Relaxed surfaces of Ti4ON (Fdd2)

Miller indices refer to the conventional cell with roughly a = 9.5 Å, b = 10.2 Å, c = 6.0 Å. A slab's termination, or an adsorbate's site, needn't be the most stable one. Unless it was free, the lattice is the bulk crystal's, which may come from another functional.

A (111) slab (6 N, 6 O and 24 Ti atoms), relaxed in r2SCAN with the first 12 atoms held:
36
Lattice="5.6385 0 0 -1.5769 5.7074 0 0 0 27.3908" pbc="T T F"
Ti 3.414 1.711 11.887
Ti 2.537 4.523 11.966
O 5.178 0.614 12.101
Ti 0.615 2.404 12.254
Ti -0.282 5.228 12.315
N 2.354 2.91 13.229
Ti 5.011 0.577 14.174
Ti 4.103 3.415 14.211
N -0.466 5.203 14.363
Ti 2.172 1.29 14.502
Ti 1.284 4.116 14.557
O 3.935 1.785 15.504
O 1.984 2.876 7.361
Ti 0.956 1.093 7.55
Ti 0.235 3.985 7.481
Ti 3.761 1.818 7.824
Ti 3.075 4.618 7.8
N -0.814 5.167 8.703
Ti 1.855 2.856 9.612
Ti 0.942 5.688 9.689
N 3.604 1.742 9.83
Ti 5.346 0.654 10.013
Ti 4.643 3.535 9.963
O 0.787 4.026 10.973
Ti -0.646 5.156 16.406
Ti 0.071 2.283 16.496
O 1.123 4.078 16.667
Ti 3.778 0.149 16.802
Ti 2.885 2.965 16.846
N -0.086 0.668 17.77
Ti 1.675 1.176 18.736
Ti 0.982 4.077 18.755
Ti 4.43 1.928 18.899
N 2.734 3.01 19.018
Ti 3.817 4.774 19.001
O -0.143 5.238 19.825

A (111) slab (12 N, 12 O and 48 Ti atoms), relaxed in r2SCAN with the first 26 atoms held:
72
Lattice="5.6385 0 0 2.4846 11.4149 0 0 0 28.3103" pbc="T T F"
O 3.935 1.785 11.887
O 2.358 7.492 11.887
Ti 4.991 5.174 12.806
Ti 3.414 10.882 12.806
Ti 5.691 2.279 12.886
Ti 4.114 7.986 12.886
O 1.116 4.077 13.021
O 5.178 9.785 13.021
Ti 3.769 0.16 13.174
Ti 2.872 2.984 13.234
Ti 2.192 5.867 13.174
Ti 6.934 8.691 13.234
N 5.508 0.666 14.148
N 3.931 6.373 14.148
Ti 1.618 1.171 15.13
Ti 0.949 4.04 15.094
Ti 5.68 6.878 15.13
Ti 5.011 9.748 15.094
N 2.688 2.959 15.282
N 6.75 8.666 15.282
Ti 3.749 4.753 15.421
Ti 7.81 10.46 15.421
Ti 4.438 1.872 15.477
Ti 2.861 7.579 15.477
O 5.512 5.248 16.424
O 3.935 10.955 16.424
O 4.855 9.797 7.567
O 5.126 0.598 8.301
O 3.59 6.333 8.295
Ti 3.419 1.764 8.434
Ti 2.546 4.532 8.446
Ti 6.516 10.249 8.426
Ti 1.834 7.394 8.469
Ti 4.656 8.126 8.619
Ti 0.582 2.388 8.719
Ti 5.349 5.249 8.731
Ti 3.719 10.906 8.658
N 2.334 2.915 9.624
N 6.378 8.635 9.623
Ti 5.02 0.624 10.54
Ti 3.42 6.314 10.541
Ti 4.091 3.453 10.622
Ti 2.519 9.142 10.59
N 5.18 5.214 10.739
N 3.586 10.911 10.723
Ti 2.173 1.271 10.865
Ti 1.286 4.123 10.927
Ti 6.211 7.007 10.89
Ti 5.328 9.826 10.958
Ti 6.576 8.632 17.315
Ti 3.23 0.027 17.418
Ti 2.496 2.915 17.354
Ti 1.628 5.759 17.443
O 4.265 1.83 17.565
O 2.701 7.545 17.575
Ti 5.356 3.593 17.698
Ti 3.779 9.319 17.726
Ti 0.393 0.715 17.76
Ti 4.442 6.407 17.772
N 1.468 4.128 18.694
N 5.547 9.827 18.691
Ti 4.13 1.754 19.604
Ti 3.247 4.675 19.574
Ti 2.599 7.529 19.659
Ti 7.305 10.328 19.666
Ti 1.235 2.49 19.856
Ti 5.994 5.298 19.888
Ti 5.397 8.199 19.88
Ti 4.439 11.087 19.863
N 0.219 0.707 19.962
N 4.327 6.452 19.967
O 7.076 8.642 20.723

A (120) slab (10 N, 10 O and 40 Ti atoms), relaxed in r2SCAN with the first 24 atoms held:
60
Lattice="5.9637 0 0 -2.9819 10.8524 0 0 0 25.0984" pbc="T T F"
Ti -0.031 2.799 10.487
Ti 2.98 2.804 10.487
Ti -1.493 8.118 10.547
Ti 1.46 8.121 10.542
O 1.478 4.22 10.734
N 4.451 4.22 10.734
Ti 1.46 0.32 10.925
Ti 4.471 0.323 10.921
Ti -0.031 5.642 10.981
Ti 2.98 5.637 10.981
N -0.022 7.536 11.862
O 2.969 7.536 11.862
Ti -0.031 9.43 12.743
Ti 2.98 9.436 12.742
Ti 1.489 3.897 12.802
Ti 4.442 3.901 12.798
N 1.469 0 12.99
O 4.46 0 12.99
Ti -0.002 1.416 13.237
Ti 2.951 1.422 13.236
Ti -1.493 6.955 13.177
Ti 1.46 6.952 13.181
O -0.013 3.316 14.117
N 2.96 3.316 14.117
O -0.014 5.24 7.513
N 2.96 5.253 7.97
O -1.486 8.386 8.316
N 1.449 8.395 8.342
Ti 1.436 1.502 8.388
Ti 4.485 1.487 8.375
Ti 0 6.976 8.353
Ti 2.957 7.086 8.368
Ti 1.384 4.418 8.581
Ti 4.536 4.411 8.597
Ti 0.004 9.798 8.771
Ti 2.936 9.827 8.755
N -0.021 0.88 9.596
O 2.964 0.879 9.569
Ti -0.005 5.212 15.022
Ti 2.955 5.211 15.017
Ti 1.489 10.549 15.075
Ti -1.519 10.55 15.069
N 1.469 6.639 15.24
O -1.503 6.642 15.253
Ti 1.493 2.711 15.439
Ti 4.44 2.697 15.42
Ti 0.001 8.076 15.477
Ti 2.95 8.081 15.454
O -0.016 9.993 16.423
N 2.962 9.99 16.408
Ti -0.035 1.068 17.25
Ti 2.987 1.084 17.229
Ti -1.512 6.366 17.312
Ti 1.481 6.415 17.272
N 4.453 2.499 17.609
Ti -0.05 3.902 17.572
Ti 2.997 3.903 17.583
Ti -1.542 9.34 17.589
Ti 1.502 9.358 17.606
O 1.476 2.519 17.651

A (101) slab (10 N, 10 O and 40 Ti atoms), relaxed in r2SCAN with the first 20 atoms held:
60
Lattice="5.6385 0 0 0 10.2313 0 0 0 27.3262" pbc="T T F"
O 5.512 0 11.735
O 2.693 2.558 11.735
N 5.508 5.116 11.728
N 2.688 7.673 11.728
Ti 1.63 0.886 12.412
Ti 4.449 1.672 12.412
Ti 1.618 6.004 12.384
Ti 4.438 6.785 12.384
Ti 2.526 3.444 13.61
Ti 5.326 4.228 13.587
Ti 2.506 8.562 13.587
Ti 5.346 9.346 13.61
N 1.446 0 14.258
N 4.265 2.558 14.258
O 1.451 5.116 14.266
O 4.27 7.673 14.266
Ti 3.195 0.888 14.915
Ti 0.376 1.67 14.915
Ti 3.207 6.001 14.942
Ti 0.387 6.788 14.942
Ti 4.112 0.987 7.512
Ti 1.292 1.571 7.512
Ti 4.995 3.416 8.648
Ti 2.183 4.111 8.65
Ti 5.003 8.679 8.65
Ti 2.175 9.373 8.648
O 3.887 5.155 9.077
O 1.068 7.634 9.077
N 3.923 0.016 9.24
N 1.104 2.542 9.24
Ti 0.022 5.993 9.848
Ti 2.841 6.796 9.848
Ti 0.053 0.906 9.884
Ti 2.872 1.652 9.884
Ti 0.923 3.461 11.071
Ti 3.769 4.217 11.063
Ti 0.95 8.572 11.063
Ti 3.742 9.328 11.071
Ti 4.072 3.421 16.1
Ti 1.253 9.368 16.1
Ti 1.289 4.236 16.175
Ti 4.108 8.554 16.175
O 0.202 2.582 16.794
N 3.034 5.133 16.816
N 0.215 7.656 16.816
O 3.021 10.208 16.794
Ti 4.776 5.933 17.415
Ti 1.957 6.856 17.415
Ti 4.738 0.95 17.468
Ti 1.919 1.608 17.468
Ti 2.945 4.095 18.582
Ti 0.126 8.695 18.582
Ti 0.056 3.499 18.687
Ti 2.876 9.291 18.687
O 4.588 5.038 19.145
O 1.769 7.751 19.145
N 1.818 2.639 19.411
N 4.637 10.15 19.411
Ti 0.712 0.997 19.78
Ti 3.531 1.561 19.78

A (110) slab (6 N, 6 O and 24 Ti atoms), relaxed in r2SCAN:
36
Lattice="5.9637 0 0 0 7.0051 0 0 0 24.5645" pbc="T T F"
Ti 1.444 0.002 7.497
Ti 4.484 0.001 7.495
O 1.481 3.506 8.675
N 4.45 3.506 8.695
O 2.967 0.004 8.8
N 5.946 0.003 8.813
Ti 2.986 2.104 8.808
Ti 5.93 2.103 8.787
Ti 2.985 4.907 8.814
Ti 5.931 4.908 8.794
Ti 1.465 0.006 10.225
Ti 4.473 0.005 10.222
Ti 1.495 3.5 10.834
Ti 4.44 3.5 10.845
N 1.468 0 12.282
O 4.464 0 12.282
Ti 0.006 1.437 12.286
Ti 2.949 1.439 12.286
N 2.96 3.503 12.282
O 5.952 3.503 12.282
Ti 0.006 5.568 12.279
Ti 2.949 5.566 12.278
Ti 1.495 3.505 13.73
Ti 4.44 3.505 13.72
Ti 1.465 6.999 14.34
Ti 4.473 7 14.343
Ti 2.985 2.098 15.751
Ti 5.931 2.097 15.771
Ti 2.986 4.901 15.756
Ti 5.93 4.902 15.777
O 2.967 7.002 15.764
N 5.946 7.002 15.751
O 1.481 3.499 15.89
N 4.45 3.499 15.87
Ti 4.484 -0.001 17.07
Ti 1.444 7.003 17.068

A (120) slab (20 N, 20 O and 80 Ti atoms), relaxed in r2SCAN:
120
Lattice="5.9637 0 0 0 21.7049 0 0 0 25.9791" pbc="T T F"
O 2.961 16.085 7.437
N 5.934 16.096 8.183
Ti 2.982 17.811 8.315
O 1.501 19.248 8.274
N 4.423 19.256 8.309
Ti 1.435 1.545 8.402
Ti 4.481 1.529 8.385
Ti 0.015 6.898 8.44
N 1.473 8.295 8.407
O 4.459 8.276 8.364
Ti 1.511 12.263 8.369
Ti 4.419 12.278 8.382
Ti 5.937 17.971 8.362
Ti 2.935 6.899 8.452
Ti 1.584 15.202 8.549
Ti 4.32 15.21 8.526
Ti 1.468 4.45 8.706
Ti 4.462 4.407 8.742
Ti 2.949 9.719 8.748
Ti 2.981 20.664 8.712
Ti 5.915 20.706 8.7
Ti 0.008 9.705 8.766
O 5.95 11.638 9.55
O 2.962 0.872 9.566
N 5.939 0.882 9.587
N 2.966 11.641 9.579
Ti 0.005 13.556 10.5
Ti 2.952 13.568 10.502
Ti 1.494 19.034 10.525
Ti 4.439 19.038 10.53
Ti 2.98 2.769 10.552
Ti 5.93 2.763 10.578
Ti 1.457 8.123 10.609
Ti 4.477 8.106 10.592
N 1.458 15.031 10.618
O 4.478 15.032 10.609
O 1.478 4.199 10.771
N 4.449 4.203 10.782
Ti -0.001 16.491 10.816
Ti 1.461 0.286 10.913
Ti 4.465 0.287 10.906
Ti 1.489 11.1 10.909
Ti 4.449 11.094 10.915
Ti 2.954 16.497 10.853
Ti 2.977 5.626 10.992
Ti 5.936 5.626 10.993
N 2.96 18.388 11.813
O 5.949 18.374 11.806
O 2.968 7.503 11.927
N 5.942 7.505 11.925
Ti 1.455 14.815 12.726
Ti 4.478 14.807 12.735
Ti 2.982 9.409 12.791
Ti 5.934 9.406 12.8
Ti 2.949 20.268 12.758
Ti 5.962 20.269 12.755
Ti 1.486 3.942 12.862
Ti 4.446 3.945 12.854
N 1.464 0 12.99
O 4.461 0 12.99
O 1.48 10.852 12.99
N 4.451 10.852 12.99
Ti 1.486 17.762 13.117
Ti 4.446 17.76 13.126
Ti 2.949 1.437 13.221
Ti 5.962 1.436 13.224
Ti 4.478 6.898 13.244
Ti 2.982 12.296 13.188
Ti 5.934 12.299 13.179
Ti 1.455 6.89 13.253
O 2.968 14.202 14.052
N 5.942 14.2 14.054
N 2.96 3.317 14.166
O 5.949 3.33 14.173
Ti 2.977 16.079 14.987
Ti 5.936 16.078 14.986
Ti 2.954 5.208 15.126
Ti 1.489 10.605 15.07
Ti 4.449 10.611 15.064
Ti 1.461 21.419 15.066
Ti 4.465 21.418 15.073
Ti -0.001 5.214 15.163
O 1.478 17.505 15.208
N 4.449 17.502 15.197
Ti 4.439 2.666 15.449
N 1.458 6.674 15.361
O 4.478 6.672 15.37
Ti 1.457 13.582 15.371
Ti 4.477 13.599 15.387
Ti 2.98 18.936 15.427
Ti 5.93 18.942 15.401
Ti 1.494 2.671 15.454
Ti 0.005 8.149 15.479
Ti 2.952 8.137 15.477
N 2.966 10.064 16.4
O 5.95 10.066 16.429
O 2.962 20.832 16.413
N 5.939 20.823 16.392
Ti 0.008 12 17.213
Ti 2.949 11.985 17.231
Ti 4.462 17.298 17.237
Ti 2.981 1.04 17.267
Ti 5.915 0.999 17.279
Ti 1.468 17.255 17.274
Ti 1.584 6.502 17.43
Ti 4.32 6.495 17.453
Ti 0.015 14.807 17.539
Ti 2.935 14.806 17.527
Ti 5.937 3.734 17.617
Ti 1.511 9.442 17.611
Ti 4.419 9.427 17.597
N 1.473 13.41 17.572
O 4.459 13.428 17.615
Ti 1.435 20.159 17.577
Ti 4.481 20.176 17.594
N 4.423 2.449 17.67
O 1.501 2.457 17.705
Ti 2.982 3.894 17.664
N 5.934 5.609 17.796
O 2.961 5.62 18.542
